Tetragonal SrCaMg4In2O2 from first principles

SrCaMg4In2O2 was built from Ca3InO (Pm-3m; itself a constructed crystal) by replacing 66.7% of the Ca by Mg in an ordered pattern, then making a 1 + 1 superlattice of Ca and Sr (001) planes.

How was it computed?
We optimised the atoms and lattice with plane-wave r2SCAN in VASP, keeping the symmetry. We then ran PBEsol+D3(BJ) (GPAW) on the result. For comparison we relaxed it with PBEsol (VASP) and the machine-learned potential MACE-MPA-0.

Computing times, on virtual CPUs of a shared AMD EPYC server
Method | k-points | One run
r2SCAN (VASP) | 8×8×4 | not given
r2SCAN (GPAW) | 8×8×4 | 6.1 min on 8 CPUs
PBEsol (VASP) | 8×8×4 | not given
PBEsol+D3(BJ) (GPAW) | 8×8×4 | 7.8 min on 2 CPUs
LAK (VASP) | 8×8×4 | not given
OFR2 (VASP) | 8×8×4 | not given
MACE-MPA-0 | n/a | under 1 s on 1 CPU
One run is the wall time to compute the 10-atom cell from scratch, at fixed geometry with those k-points, plus any analysis of its bands, orbitals and charges, which differs between methods.

A machine-learned potential finds that this structure, once disturbed, distorts and gains at least 49 meV per atom. The density of states is a broadened average over interpolated bands, and can be 20% or more from the value at the Fermi level itself.

Where are the atoms?
data_SrCaMg4In2O2
_symmetry_space_group_name_H-M 'P4/mmm'
_symmetry_Int_Tables_number 123
_cell_length_a 4.477
_cell_length_b 4.477
_cell_length_c 9.761
_cell_angle_alpha 90
_cell_angle_beta 90
_cell_angle_gamma 90
loop_
_atom_site_label
_atom_site_fract_x
_atom_site_fract_y
_atom_site_fract_z
O1 0.5 0.5 0.2595
Mg1 0 0.5 0.2602
Sr1 0.5 0.5 0
Ca1 0.5 0.5 0.5
In1 0 0 0
In2 0 0 0.5

What does the calculation predict?
Property | r2SCAN | PBEsol | MACE-MPA-0 | PBEsol+D3(BJ)
Formation energy (eV/atom) | −1.153 | −1.095 | −1.103 | n/a
Volume per atom (Å³) | 19.56 | 19.34 | 20.14 | n/a
Bulk modulus (GPa) | n/a | n/a | 54 | n/a
Density of states within 0.4 eV of E_F (states/eV per atom) | 0.30 | 0.34 | n/a | 0.34

It has no band gap in r2SCAN.

What is known of its stability?
At 0 K, MACE-MPA-0 finds a vibration that is very soft or unstable.